Relaxed structures: Im-3m W(110) on P63mc InN(10-10)

11 cells of W(110) on 4 of InN(10-10), with [3-3-1] along [1-210]; the film is strained by +4.0% and +0.4% in the plane and −1.5% along its normal. The learned potential PET-MAD placed the film on the substrate, for up to three pairs of terminations. DFT then relaxed up to 6 Å on each side of the interface, with the rest of the substrate held and the rest of the film rigid, and the same atoms of each slab alone.

The strained slab of Im-3m W(110) alone (W66), relaxed in r2SCAN+rVV10:
66
Lattice="7.0808 0 0 0 11.4461 0 0 0 24" pbc="T T F"
W 5.528 0.505 6.566
W 2.954 1.546 6.566
W 0.379 2.586 6.566
W 4.885 3.627 6.566
W 2.31 4.667 6.566
W 6.816 5.708 6.566
W 4.241 6.748 6.566
W 1.666 7.789 6.566
W 6.172 8.83 6.566
W 3.597 9.87 6.566
W 1.022 10.911 6.566
W 0.7 1.026 8.684
W 5.206 2.066 8.684
W 2.631 3.107 8.684
W 0.056 4.147 8.684
W 4.562 5.188 8.684
W 1.987 6.229 8.684
W 6.493 7.269 8.684
W 3.918 8.31 8.684
W 1.343 9.35 8.684
W 5.849 10.391 8.684
W 3.275 11.431 8.684
W 5.528 0.506 10.898
W 2.953 1.546 10.898
W 0.378 2.587 10.898
W 4.884 3.627 10.898
W 2.309 4.668 10.898
W 6.815 5.708 10.898
W 4.24 6.749 10.898
W 1.665 7.789 10.898
W 6.171 8.83 10.898
W 3.596 9.871 10.898
W 1.022 10.911 10.898
W 0.7 1.026 13.102
W 5.206 2.067 13.102
W 2.631 3.107 13.102
W 0.056 4.148 13.102
W 4.562 5.188 13.102
W 1.987 6.229 13.102
W 6.493 7.269 13.102
W 3.918 8.31 13.102
W 1.344 9.351 13.102
W 5.85 10.391 13.102
W 3.275 11.432 13.102
W 5.529 0.504 15.302
W 2.954 1.545 15.302
W 0.379 2.585 15.302
W 4.885 3.626 15.302
W 2.31 4.666 15.302
W 6.816 5.707 15.302
W 4.241 6.747 15.302
W 1.667 7.788 15.302
W 6.173 8.829 15.302
W 3.598 9.869 15.302
W 1.023 10.91 15.302
W 0.698 1.023 17.411
W 5.204 2.064 17.411
W 2.629 3.105 17.411
W 0.054 4.145 17.411
W 4.56 5.186 17.411
W 1.985 6.226 17.411
W 6.491 7.267 17.411
W 3.916 8.307 17.411
W 1.341 9.348 17.411
W 5.848 10.388 17.411
W 3.273 11.429 17.411
